Relaxed structures from a DFT study of one H2O molecule in amorphous Sc2O3

They can include metastable forms, forms that only their symmetry keeps from distorting, and reference structures, such as a clean host or a free molecule. Many lattices were held, and may come from another functional. Learned potentials proposed many of the starting structures, and made any amorphous part.

A cell of the film (63 O and 42 Sc atoms), relaxed in r2SCAN+rVV10:
105
Lattice="10.5868 -0.1743 -0.2127 -0.1764 10.6296 -0.2888 -0.2137 -0.2907 10.9899" pbc="T T T"
O 2.172 1.659 -0.066
O 7.778 7.989 -0.13
O 10.042 1.95 0.071
Sc 1.299 5.825 0.102
Sc 6.87 5.998 0.246
Sc 5.467 10.43 0.201
O 7.67 4.022 0.642
O 2.435 4.161 0.586
Sc 3.984 7.603 0.638
O 10.372 4.62 0.892
Sc 2.593 -0.03 1.128
O 7.006 1.211 1.121
O 4.936 3.297 1.097
O 9.216 9.903 1.284
Sc 0.999 2.912 1.473
O 5.201 6.129 1.604
O 2.511 6.45 1.636
O 5.735 8.937 1.672
Sc 7.749 8.572 1.825
O 4.4 0.673 1.979
Sc 8.848 1.323 2.077
O 7.901 6.439 2.113
Sc 8.756 4.43 2.245
Sc 3.7 4.695 2.222
O 2.891 8.968 2.212
O 1.477 0.948 2.593
Sc 5.747 2.142 2.666
O 10.036 2.821 2.681
O 0.167 8.19 3
O 7.489 2.998 3.192
O 1.967 3.739 3.175
Sc 4.373 9.925 3.231
Sc 0.085 10.144 3.215
Sc 5.886 6.879 3.393
Sc 2.077 7.364 3.381
O 4.549 3.307 3.71
O 9.223 0.395 3.85
Sc 9.481 6.923 3.88
O 7.636 8.281 3.871
O 3.969 6.05 3.982
Sc 2.636 2.054 4.069
O 9.111 4.94 4.157
O 6.013 0.626 4.389
O 0.867 6.061 4.434
Sc 0.35 3.996 4.526
O 5.098 8.503 4.46
O 3.415 0.307 4.921
O 6.458 5.656 4.917
Sc 7.63 3.803 5.046
Sc 6.793 9.691 5.196
O 1.063 2.104 5.277
Sc 4.553 4.62 5.358
O 2.444 8.063 5.373
O 0.321 9.97 5.354
Sc 9.96 0.892 5.667
O 9.081 2.668 5.724
O 3.434 3.022 5.841
O 9.322 7.373 5.754
Sc 4.915 1.536 5.994
Sc 4.342 7.639 6.195
Sc 2.149 9.948 6.206
O 6.044 3.315 6.336
Sc 1.471 6.378 6.337
Sc 7.516 6.696 6.389
O 0.843 4.416 6.587
O 8.589 -0.323 6.695
O 6.286 8.309 6.717
O 3.426 5.862 6.788
O 8.405 4.903 7.049
Sc 9.843 8.843 7.052
O 5.991 0.36 7.207
Sc 2.113 2.696 7.251
Sc 9.91 3.48 7.352
O 3.324 0.963 7.498
O 5.873 5.998 7.719
O 3.473 8.767 7.675
O 0.587 7.311 7.886
O 0.225 1.874 7.973
O 1.005 9.903 7.992
Sc 6.76 4.188 8.172
O 8.415 7.661 8.178
Sc 7.678 0.329 8.442
Sc 4.587 -0.18 8.614
Sc 9.559 6.103 8.719
O 2.865 3.744 8.761
Sc 4.022 5.485 8.831
O 7.678 2.361 9.049
Sc 6.519 7.748 8.96
O 9.125 10.051 8.977
Sc 1.844 8.386 9.21
O 6.194 9.741 9.298
O -0.124 4.488 9.375
O 5.326 4.007 9.646
O 7.901 5.21 9.621
Sc 0.425 0.697 9.721
O 2.598 6.557 9.959
O 4.767 1.126 10.137
O 5.186 6.77 10.14
Sc 3.381 2.727 10.423
Sc 9.074 3.465 10.367
O -0.171 7.092 10.52
Sc 9.407 8.671 10.48
O 3.492 9.202 10.506
O 0.761 9.561 10.601
Sc 6.195 2.466 10.733

A cell of the film with one added H2O (2 H, 64 O and 42 Sc atoms), relaxed in r2SCAN+rVV10:
108
Lattice="10.5868 -0.1743 -0.2127 -0.1764 10.6296 -0.2888 -0.2137 -0.2907 10.9899" pbc="T T T"
O 7.795 8.042 -0.148
O 2.259 1.603 -0.024
Sc 1.24 5.854 0.128
Sc 6.834 5.998 0.236
Sc 5.408 10.403 0.192
H 7.864 0.75 0.392
O 7.629 4.013 0.601
O 2.349 4.142 0.562
Sc 3.967 7.58 0.652
O 10.319 4.572 0.918
Sc 2.388 10.544 0.906
O 4.883 3.35 1.042
O 6.876 1.244 1.29
Sc 0.936 2.835 1.433
O 9.147 9.928 1.521
O 5.169 6.125 1.605
O 2.462 6.44 1.644
O 5.769 8.953 1.684
Sc 7.755 8.498 1.831
O 4.341 0.689 1.994
O 7.892 6.387 2.068
Sc 8.7 4.364 2.217
Sc 3.606 4.719 2.198
O 2.985 8.916 2.221
O 1.446 0.886 2.627
Sc 5.574 2.232 2.594
O 9.875 2.62 2.611
Sc 8.405 1.312 2.783
O 1.857 3.68 3.127
O 0.239 8.25 3.06
Sc 4.453 9.92 3.229
O 7.348 3.045 3.277
Sc -0.008 10.173 3.3
Sc 5.867 6.867 3.402
Sc 2.13 7.384 3.412
O 4.423 3.379 3.657
Sc 9.565 6.874 3.843
O 7.671 8.154 3.931
Sc 2.622 2.027 4.041
O 3.938 6.07 3.975
O 9.123 4.902 4.101
O 9.025 0.183 4.224
O 6.116 0.653 4.319
O 0.895 6.025 4.39
Sc 0.317 3.95 4.516
O 5.119 8.5 4.455
O 3.493 0.32 4.899
O 6.429 5.656 4.918
Sc 7.633 3.874 5.12
O 1.056 2.072 5.242
Sc 6.945 9.745 5.162
Sc 4.519 4.637 5.345
O 2.459 8.048 5.398
O 0.373 9.991 5.437
O 9.133 2.688 5.675
O 9.496 7.288 5.729
O 3.448 3.003 5.798
Sc 10.023 0.901 5.866
Sc 4.962 1.537 5.989
Sc 4.411 7.604 6.212
Sc 2.249 9.943 6.17
O 6.025 3.334 6.318
Sc 1.429 6.402 6.317
Sc 7.59 6.784 6.297
O 0.84 4.416 6.544
O 8.45 10.279 6.481
O 6.333 8.331 6.658
O 3.378 5.84 6.776
O 8.37 4.907 6.982
Sc 9.975 8.827 7.029
O 6.074 0.407 7.212
Sc 2.14 2.731 7.207
Sc 9.909 3.547 7.346
O 3.379 0.994 7.466
O 5.805 6.038 7.662
O 3.58 8.74 7.677
O 0.273 1.911 7.91
O 0.62 7.324 7.946
O 1.213 9.896 7.963
Sc 6.732 4.235 8.132
O 8.384 7.662 8.072
Sc 4.651 -0.17 8.56
Sc 7.76 0.243 8.551
O 9.431 9.924 8.735
O 2.84 3.74 8.754
Sc 3.981 5.492 8.815
Sc 9.547 6.223 8.789
Sc 6.51 7.703 8.918
O 7.676 2.441 9.002
Sc 1.899 8.388 9.23
O -0.143 4.594 9.348
O 6.117 9.653 9.267
Sc 0.644 0.669 9.586
O 5.306 4.005 9.608
O 7.855 5.273 9.588
O 2.575 6.539 9.985
O 4.792 1.108 10.132
O 5.173 6.752 10.138
Sc 9.044 3.561 10.302
Sc 3.355 2.731 10.424
Sc 9.364 8.882 10.532
O 8.282 0.226 10.644
O 10.06 1.798 10.639
O -0.243 7.162 10.609
O 3.479 9.165 10.554
O 0.772 9.569 10.613
H 9.116 0.974 10.71
Sc 6.181 2.482 10.651

A cell of the film with one added H2O (2 H, 64 O and 42 Sc atoms), relaxed in r2SCAN+rVV10:
108
Lattice="10.5868 -0.1743 -0.2127 -0.1764 10.6296 -0.2888 -0.2137 -0.2907 10.9899" pbc="T T T"
O 7.777 7.974 -0.146
O 2.144 1.681 -0.046
O 9.999 1.915 0.098
Sc 1.211 5.921 0.149
Sc 6.827 5.955 0.199
Sc 5.444 10.44 0.213
O 7.655 4.012 0.63
O 2.392 4.214 0.563
Sc 3.981 7.612 0.621
O 10.347 4.563 0.878
O 10.208 7.199 1.018
Sc 2.594 -0.022 1.139
O 7.011 1.215 1.137
O 4.912 3.304 1.098
H 9.393 6.696 1.249
O 9.253 9.871 1.311
Sc 0.98 2.938 1.464
O 5.193 6.134 1.596
O 2.491 6.476 1.641
O 5.735 8.953 1.661
Sc 7.734 8.59 1.797
O 4.398 0.685 1.999
Sc 8.901 1.251 1.965
O 7.908 6.408 2.071
H -0.01 7.832 2.113
Sc 3.668 4.702 2.2
O 2.917 8.963 2.21
Sc 8.704 4.372 2.274
O 1.487 0.979 2.594
Sc 5.742 2.152 2.68
O 9.998 2.796 2.684
O 7.41 3.087 3.236
O 1.942 3.741 3.166
Sc 4.37 9.933 3.245
O 0.316 8.318 3.288
Sc 0.129 10.27 3.324
Sc 5.888 6.879 3.377
Sc 2.207 7.355 3.442
O 4.504 3.297 3.698
O 7.629 8.274 3.821
O 9.213 0.413 3.864
O 3.946 6.037 3.963
Sc 9.508 6.921 3.959
Sc 2.648 2.063 4.062
O 9.11 4.952 4.163
O 6.004 0.63 4.41
O 0.879 6.046 4.41
O 5.108 8.49 4.449
Sc 0.327 3.965 4.52
O 3.388 0.29 4.929
O 6.426 5.671 4.924
Sc 7.621 3.835 5.087
O 1.04 2.07 5.244
Sc 6.81 9.692 5.174
Sc 4.549 4.598 5.344
O 2.508 8.051 5.382
O 0.3 9.994 5.467
Sc 9.924 0.904 5.7
O 9.074 2.68 5.718
O 3.418 3.007 5.845
O 9.218 7.414 5.756
Sc 4.902 1.52 6.02
Sc 4.379 7.645 6.223
Sc 1.569 6.308 6.281
Sc 2.153 9.908 6.259
O 6.025 3.326 6.353
Sc 7.456 6.71 6.404
O 0.839 4.379 6.588
O 8.561 -0.309 6.708
O 6.294 8.349 6.716
O 3.5 5.833 6.783
O 8.401 4.893 7.011
Sc 9.842 8.873 7.05
O 5.973 0.371 7.242
Sc 2.112 2.666 7.26
Sc 9.911 3.43 7.363
O 3.306 0.937 7.504
O 0.625 7.34 7.626
O 5.903 6.026 7.744
O 3.491 8.752 7.678
O 0.208 1.841 7.981
O 1.004 9.885 8.063
Sc 6.777 4.203 8.187
O 8.415 7.637 8.171
Sc 7.666 0.317 8.466
Sc 9.617 6.075 8.482
Sc 4.563 -0.195 8.645
O 2.918 3.714 8.738
Sc 4.035 5.489 8.843
O 7.67 2.363 9.044
Sc 6.542 7.77 8.986
O 9.108 10.007 8.998
Sc 1.755 8.308 9.226
O 6.18 9.754 9.325
O -0.132 4.483 9.354
O 7.964 5.223 9.607
O 5.374 4.072 9.694
Sc 0.397 0.656 9.764
O 2.632 6.52 9.974
O 0.105 7.218 10.007
O 4.741 1.143 10.147
O 5.19 6.792 10.138
Sc 3.343 2.739 10.442
Sc 9.06 3.476 10.352
Sc 9.463 8.542 10.483
O 3.482 9.211 10.508
Sc 6.176 2.463 10.737
O 0.744 9.575 10.679

A cell of the film with one added H2O (2 H, 64 O and 42 Sc atoms), relaxed in r2SCAN+rVV10:
108
Lattice="10.5868 -0.1743 -0.2127 -0.1764 10.6296 -0.2888 -0.2137 -0.2907 10.9899" pbc="T T T"
O 7.801 7.965 -0.16
Sc 6.412 2.802 -0.146
O 2.155 1.667 -0.042
O 10.037 1.953 0.097
Sc 1.297 5.844 0.112
Sc 6.816 5.959 0.18
Sc 5.445 10.445 0.212
O 7.716 4.023 0.644
O 2.417 4.179 0.603
Sc 3.978 7.633 0.658
O 10.38 4.646 0.878
Sc 2.577 -0.032 1.145
O 6.984 1.215 1.146
O 4.914 3.266 1.142
O 9.192 9.911 1.279
Sc 0.986 2.919 1.502
O 5.179 6.139 1.575
O 2.499 6.462 1.643
O 5.707 8.939 1.639
Sc 7.723 8.575 1.783
O 4.384 0.68 1.993
Sc 8.844 1.359 2.071
O 7.868 6.449 2.103
Sc 8.793 4.485 2.217
Sc 3.691 4.714 2.246
O 2.894 8.969 2.192
O 1.469 0.95 2.609
O 10.042 2.848 2.685
Sc 5.76 2.111 2.75
O 0.164 8.191 2.985
O 7.506 3.022 3.145
O 1.958 3.737 3.192
Sc 0.057 10.152 3.198
Sc 4.356 9.931 3.252
Sc 5.907 6.891 3.361
Sc 2.053 7.363 3.384
O 4.5 3.307 3.682
O 9.235 0.44 3.839
O 7.644 8.34 3.815
Sc 9.443 6.977 3.874
O 3.991 6.052 3.971
Sc 2.665 2.049 4.081
O 9.159 4.997 4.113
O 6.015 0.623 4.389
O 5.114 8.503 4.445
Sc 0.35 3.991 4.548
O 0.891 6.06 4.462
O 3.416 0.297 4.944
O 6.493 5.709 4.889
Sc 7.709 3.844 4.985
Sc 6.769 9.68 5.209
O 1.098 2.071 5.309
Sc 4.597 4.594 5.319
O 2.46 8.056 5.345
O 0.285 9.951 5.348
O 9.206 2.733 5.639
Sc 9.949 0.891 5.66
O 9.242 7.4 5.744
O 3.452 3.007 5.869
O 6.13 3.337 6.045
Sc 4.945 1.555 6.086
Sc 4.34 7.616 6.156
Sc 2.115 9.912 6.202
Sc 1.529 6.345 6.341
Sc 7.497 6.655 6.417
O 0.888 4.392 6.614
O 8.566 -0.292 6.699
O 6.274 8.258 6.731
O 3.48 5.842 6.787
Sc 9.804 8.84 7.035
O 8.401 4.865 7.051
O 5.945 0.212 7.202
Sc 2.074 2.621 7.208
Sc 9.923 3.484 7.35
O 3.223 0.858 7.537
O 3.424 8.675 7.674
O 5.899 5.941 7.756
O 0.569 7.279 7.832
O 0.201 1.867 7.985
O 5.122 2.615 8.022
O 0.949 9.862 8.011
H 4.203 3.127 8.24
Sc 6.738 4.117 8.173
O 8.432 7.662 8.189
Sc 4.327 10.316 8.354
Sc 7.632 0.325 8.453
O 3.029 3.667 8.732
Sc 9.566 6.093 8.707
H 5.102 1.977 8.787
Sc 4.084 5.57 8.882
Sc 6.536 7.772 8.954
O 9.082 10.073 8.997
O 7.691 2.344 9.07
Sc 1.738 8.336 9.239
O 6.164 9.735 9.321
O -0.08 4.49 9.373
O 7.944 5.175 9.605
Sc 0.4 0.688 9.733
O 5.42 4.246 9.906
O 2.604 6.549 9.97
O 4.791 1.165 10.094
O 5.169 6.89 10.129
Sc 9.088 3.464 10.347
O -0.091 7.148 10.447
Sc 3.349 2.716 10.534
Sc 9.386 8.682 10.471
O 3.466 9.261 10.463
O 0.729 9.591 10.627

A cell of the film with one added H2O (2 H, 64 O and 42 Sc atoms), relaxed in r2SCAN+rVV10:
108
Lattice="10.6758 -0.2415 -0.0293 -0.237 10.7032 0.0977 -0.0267 0.1003 10.9111" pbc="T T T"
Sc 3.238 2.078 0.139
Sc 8.21 1.488 0.203
Sc 6.204 3.912 0.291
O 9.421 10.436 0.372
Sc 5.514 10.087 0.501
Sc 8.921 5.435 0.598
O 1.437 1.036 0.895
O 2.51 3.794 0.882
O 2.138 6.734 0.856
Sc 6.147 7.105 0.936
O 8.062 3.605 1.108
Sc 3.57 5.464 1.352
O 9.683 7.226 1.433
O 6.508 0.963 1.542
O -0.065 4.875 1.489
O 7.236 8.809 1.495
Sc 2.537 10.209 1.53
H -0.013 8.357 1.699
O 3.721 1.602 2.086
O 7.456 5.989 2.135
O 0.866 8.848 2.063
O 8.985 1.273 2.197
O 5.368 3.886 2.185
O 4.282 9.395 2.158
Sc 0.048 0.472 2.353
Sc 9.533 3.159 2.46
Sc 0.968 6.52 2.504
O 4.889 6.611 2.494
Sc 2.384 3.007 2.827
O 2.326 5.094 2.968
H 0.788 9.077 3.014
Sc 7.457 10.439 2.995
Sc 5.397 1.998 3.078
Sc 8.533 7.547 3.097
O 0.529 2.459 3.277
O 9.207 9.483 3.304
O 1.629 10.675 3.395
Sc 6.1 5.306 3.588
Sc 4.3 8.151 3.724
O 2.303 7.411 3.978
O 10.191 6.762 4.05
O 6.905 1.038 4.238
O 9.04 3.649 4.312
O 6.404 9.015 4.363
O 3.415 3.476 4.489
O 7.633 6.365 4.784
O 4.42 1.111 4.863
Sc 2.853 5.404 4.896
O 6.108 3.696 5
Sc 2.605 0.006 5.053
O 4.84 6.286 5.188
Sc 0.208 2.931 5.282
O 0.775 4.919 5.329
Sc 9.341 5.336 5.408
Sc 7.766 2.393 5.545
Sc 0.884 7.679 5.511
O 3.853 9.235 5.468
O 9.474 1.378 5.698
Sc 5.549 10.513 5.664
O 1.517 1.519 5.883
Sc 7.38 8.131 5.985
O 0.896 9.541 5.976
Sc 4.411 2.782 6.071
O 2.347 6.661 6.516
O 8.644 9.464 6.614
Sc 10.532 -0.047 6.697
Sc 6.361 5.155 6.653
O 8.232 4.056 6.845
O 10.32 6.42 6.942
Sc 3.985 7.73 6.896
O 6.67 1.155 6.972
O 2.941 4.021 7.135
O 5.929 8.95 7.239
Sc 1.164 5.238 7.443
O 7.508 6.672 7.428
O 0.249 3.414 7.497
O 3.9 1.308 7.726
Sc 2.008 2.243 7.733
O 5.455 3.686 7.654
O 4.989 6.281 7.977
Sc 7.605 10.437 8.188
O 1.285 0.354 8.322
O 9.404 0.922 8.445
O 3 8.438 8.464
Sc 9.13 3.136 8.574
Sc 9.194 6.746 8.611
Sc 5.731 1.905 8.788
Sc 4.03 4.765 8.865
Sc 6.289 7.598 8.925
Sc 2.858 10.298 9.029
O 8.034 8.707 9.128
O 2.037 5.521 9.302
O 9.784 4.961 9.526
O 1.801 2.619 9.663
O 7.335 2.95 9.66
O 6.855 0.397 9.8
O 10.42 7.717 9.806
Sc 0.325 1.012 10.033
Sc 1.728 7.674 9.982
O 4.691 3.146 10.087
O 7.577 6.575 10.361
O 5.338 8.426 10.447
O 4.136 0.433 10.507
O 9.997 2.512 10.493
Sc 0.827 4.246 10.583
O 1.889 9.548 10.62
O 5.005 5.633 10.784
Sc 8.867 8.686 10.919

A cell of the film with one added H2O (2 H, 64 O and 42 Sc atoms), relaxed in r2SCAN+rVV10:
108
Lattice="10.6758 -0.2415 -0.0293 -0.237 10.7032 0.0977 -0.0267 0.1003 10.9111" pbc="T T T"
Sc 3.305 2.148 0.135
Sc 8.19 1.572 0.204
Sc 6.329 4.124 0.16
Sc 9.004 8.614 0.209
O 9.497 10.473 0.422
Sc 5.547 10.104 0.523
Sc 9.013 5.642 0.647
O 2.537 3.865 0.828
O 1.475 1.112 0.915
O 2.164 6.995 0.953
Sc 6.14 7.135 0.979
O 8.123 3.689 1.058
Sc 3.521 5.574 1.322
O -0.018 4.926 1.424
O 7.274 8.841 1.511
Sc 2.57 10.238 1.472
O 6.504 0.984 1.551
O 9.759 7.333 1.682
O 3.692 1.636 2.118
O 5.457 3.926 2.11
O 8.966 1.327 2.182
O 7.491 6.081 2.181
O 4.303 9.398 2.163
Sc 0.033 0.487 2.359
Sc 9.557 3.201 2.401
Sc 0.891 6.62 2.49
O 4.881 6.624 2.495
Sc 2.37 3.1 2.765
O 2.27 5.149 2.942
Sc 5.402 2.067 3.046
Sc 7.444 10.487 3.017
O 0.564 2.426 3.236
Sc 8.549 7.622 3.193
O 1.523 10.275 3.214
O 9.192 9.573 3.36
Sc 6.101 5.306 3.561
Sc 4.294 8.149 3.743
O 2.278 7.436 3.951
O 10.164 6.721 4.096
O 6.841 1.044 4.241
O 9.055 3.619 4.261
O 3.436 3.518 4.428
O 6.401 9.017 4.399
O 4.354 1.087 4.867
O 6.094 3.672 4.947
Sc 2.828 5.417 4.883
O 7.583 6.324 4.854
Sc 2.319 10.63 4.999
Sc 0.227 2.901 5.236
O 4.808 6.301 5.175
O 0.786 4.877 5.323
Sc 9.318 5.298 5.383
Sc 0.88 7.645 5.437
Sc 7.757 2.376 5.506
O 3.822 9.225 5.493
O 9.464 1.339 5.602
Sc 5.516 10.519 5.69
O 1.547 1.45 5.799
Sc 4.385 2.793 6.016
Sc 7.339 8.105 6.033
O 0.919 9.504 6.054
O 2.308 6.663 6.538
Sc 6.375 5.158 6.621
Sc 10.447 0.002 6.681
O 8.634 9.412 6.667
O 8.216 4.005 6.785
O 10.301 6.385 6.829
O 6.717 1.111 6.975
Sc 3.951 7.727 6.951
O 2.92 4.002 7.126
O 5.942 8.921 7.301
O 0.267 3.267 7.379
H 0.685 8.881 7.425
Sc 1.069 5.188 7.46
O 7.544 6.636 7.49
O 5.448 3.68 7.589
Sc 2.034 2.198 7.682
O 3.931 1.272 7.784
O 4.994 6.256 7.952
O 1.293 0.363 8.329
O 0.29 8.61 8.333
Sc 7.587 10.331 8.275
O 9.411 0.832 8.42
Sc 9.162 3.117 8.486
Sc 9.319 6.853 8.537
O 3.069 8.444 8.587
Sc 5.798 1.966 8.728
H 0.4 9.463 8.817
Sc 3.995 4.769 8.858
Sc 6.31 7.463 8.99
O 10.021 4.861 9.116
Sc 2.882 10.312 9.074
O 2.054 5.58 9.316
O 8.116 8.603 9.294
O 1.855 2.648 9.624
O 7.383 3 9.611
O 6.854 0.444 9.82
Sc 1.62 7.648 10.013
Sc 0.379 1.063 10.072
O 4.766 3.184 10.073
O 10.212 7.132 10.308
O 7.386 6.258 10.408
O 10.005 2.531 10.451
Sc 0.818 4.257 10.513
O 5.428 8.46 10.456
O 4.057 0.371 10.612
O 1.629 9.594 10.625
O 4.877 5.722 10.746

A cell of the film (63 O and 42 Sc atoms), relaxed in r2SCAN+rVV10:
105
Lattice="10.6758 -0.2415 -0.0293 -0.237 10.7032 0.0977 -0.0267 0.1003 10.9111" pbc="T T T"
Sc 8.208 1.5 0.214
Sc 3.258 2.115 0.153
Sc 6.222 3.949 0.289
O 9.483 10.413 0.42
Sc 5.548 10.082 0.497
Sc 8.939 5.425 0.612
O 2.541 3.85 0.85
O 1.449 1.084 0.921
O 2.144 6.91 0.926
Sc 6.175 7.109 0.939
O 8.079 3.588 1.12
Sc 3.538 5.555 1.337
O -0.035 4.842 1.479
O 9.782 7.186 1.453
O 7.274 8.796 1.492
Sc 2.607 10.262 1.502
O 6.499 0.963 1.553
O 3.668 1.603 2.138
O 7.47 5.98 2.126
O 8.974 1.258 2.206
O 5.388 3.879 2.181
O 4.327 9.414 2.165
Sc 0.032 0.422 2.343
Sc 9.556 3.128 2.461
Sc 0.89 6.572 2.481
O 4.899 6.624 2.489
Sc 2.367 3.086 2.802
O 2.289 5.137 2.94
Sc 7.433 10.431 3.015
Sc 5.389 2.006 3.082
Sc 8.604 7.548 3.052
O 1.525 10.254 3.209
O 0.563 2.389 3.292
O 9.18 9.481 3.328
Sc 6.104 5.311 3.582
Sc 4.295 8.162 3.724
O 2.274 7.429 3.945
O 10.188 6.735 4.064
O 6.877 1.044 4.252
O 9.06 3.626 4.309
O 6.354 9.042 4.389
O 3.416 3.522 4.466
O 7.626 6.36 4.782
O 4.367 1.111 4.856
Sc 2.833 5.443 4.865
O 6.101 3.698 4.997
Sc 2.304 10.662 4.991
O 4.826 6.312 5.181
Sc 0.218 2.913 5.289
O 0.783 4.897 5.335
Sc 9.337 5.326 5.407
Sc 7.764 2.387 5.547
Sc 0.873 7.711 5.473
O 3.801 9.25 5.465
O 9.475 1.373 5.721
Sc 5.504 10.526 5.684
O 1.55 1.496 5.845
Sc 7.369 8.134 5.968
O 0.901 9.568 5.965
Sc 4.386 2.797 6.051
O 2.329 6.686 6.502
Sc 6.351 5.165 6.643
O 8.652 9.437 6.641
Sc 10.528 -0.057 6.713
O 8.23 4.054 6.844
O 10.312 6.414 6.927
Sc 3.965 7.751 6.91
O 6.681 1.149 6.979
O 2.935 4.022 7.148
O 5.918 8.952 7.247
Sc 1.165 5.246 7.437
O 7.494 6.681 7.424
O 0.263 3.399 7.5
O 5.448 3.694 7.641
Sc 2.017 2.228 7.721
O 3.914 1.311 7.766
O 4.971 6.29 7.975
Sc 7.608 10.41 8.212
O 1.29 0.356 8.324
O 9.409 0.895 8.467
O 2.996 8.466 8.503
Sc 9.137 3.119 8.568
Sc 9.181 6.722 8.598
Sc 5.754 1.929 8.771
Sc 4.027 4.77 8.875
Sc 6.29 7.59 8.934
Sc 2.851 10.325 9.058
O 8.03 8.695 9.195
O 2.037 5.551 9.325
O 9.803 4.942 9.511
O 1.831 2.612 9.66
O 7.353 2.965 9.662
O 6.854 0.416 9.807
O 10.43 7.694 9.762
Sc 1.716 7.697 9.995
Sc 0.354 1 10.057
O 4.719 3.152 10.094
O 7.57 6.507 10.355
O 10.004 2.494 10.49
O 5.339 8.423 10.456
O 4.117 0.422 10.564
Sc 0.821 4.224 10.561
O 1.802 9.593 10.677
O 4.985 5.651 10.785
Sc 8.982 8.654 10.958

A cell of the film (63 O and 42 Sc atoms), relaxed in r2SCAN+rVV10:
105
Lattice="10.9711 0.2395 -0.0408 0.2362 10.6933 0.0107 -0.0471 0.0091 10.8059" pbc="T T T"
O 4.031 7.003 0.276
Sc 2.304 2.603 0.456
O 7.072 4.139 0.463
O 7.437 7.45 0.47
O 3.788 4.296 0.579
Sc 0.331 5.501 0.72
Sc 5.536 8.166 0.934
Sc 8.344 2.475 0.981
Sc 0.603 10.67 1.034
O 4.01 1.73 1.232
Sc 8.234 5.66 1.202
O 6.664 1.411 1.296
Sc 9.133 8.594 1.384
Sc 5.38 3.2 1.537
O 1.064 3.851 1.467
O 2.281 9.424 1.456
O 1.697 6.767 1.565
O 5.173 10.003 1.73
O 9.756 1.338 1.839
O 9.919 6.725 1.883
Sc 3.673 5.93 2.043
O 1.499 1.313 2.196
O 9.296 4.053 2.151
O 10.718 9.502 2.354
Sc 3.143 0.1 2.495
O 7.877 9.41 2.671
Sc 10.934 2.882 2.803
O 5.223 7.267 2.757
Sc 6.141 0.43 3.111
O 4.689 4.436 3.072
Sc 1.436 8.184 3.075
O 7.715 6.173 3.168
O 6.292 2.613 3.503
Sc 9.641 10.827 3.643
Sc 9.644 5.667 3.78
O 2.82 6.624 3.834
Sc 7.012 7.999 3.84
O 4.23 0.926 4.022
O 2.874 9.387 4.035
Sc 6.483 4.834 4.139
O 0.231 6.985 4.328
O 0.219 4.174 4.36
O 10.286 1.83 4.453
O 7.606 0.46 4.581
Sc 4.248 7.815 4.599
Sc 4.328 2.881 4.679
O 5.721 9.302 4.687
O 8.342 4.199 4.848
Sc 1.618 5.483 4.978
O 10.539 9.994 5.22
Sc 7.47 2.339 5.358
O 5.955 6.387 5.413
O 8.192 8.279 5.452
O 3.224 4.401 5.577
Sc 3.582 10.522 5.746
O 5.818 3.649 5.778
Sc 10.21 8.135 5.76
Sc 9.98 3.908 6.105
O 9.643 6.085 6.077
Sc 10.872 0.95 6.264
Sc 6.932 9.934 6.327
O 3.49 1.909 6.354
O 3.499 8.247 6.397
O 6.582 1.285 6.837
O 8.969 2.256 6.781
Sc 7.736 6.69 6.8
O 1.938 10.637 6.897
O 0.623 2.569 6.991
Sc 5.114 5.11 7.031
O 1.37 5.53 7.018
Sc 2.399 3.466 7.222
O 4.998 10.309 7.194
Sc 2.219 7.371 7.641
O 0.273 7.98 7.551
O 6.54 8.113 7.601
Sc 4.849 1.648 7.939
O 6.928 5.182 7.936
O 8.326 10.001 7.944
O 9.841 4.393 8.112
O 3.998 6.428 8.234
Sc 4.721 8.591 8.205
O 10.455 0.679 8.288
Sc 8.017 1.256 8.328
O 4.182 3.76 8.28
Sc 10.643 6.215 8.305
O 8.963 7.36 8.425
Sc 10.197 9.473 8.802
Sc 10.862 2.715 8.925
Sc 2.027 10.66 8.923
O 2.861 8.793 9.013
Sc 8.162 4.419 9.307
O 3.554 0.9 9.412
O 6.281 1.524 9.4
O 1.712 3.652 9.352
Sc 7.564 8.521 9.383
Sc 3.244 5.115 9.642
O 1.302 6.371 9.719
O 8.916 2.557 9.819
O 5.711 9.257 9.963
O 0.699 9.391 10.192
O 0.923 1.334 10.349
O 9.509 5.488 10.379
O 8.996 9.526 10.457
Sc 5.161 0.523 10.743
Sc 2.152 8.026 10.789
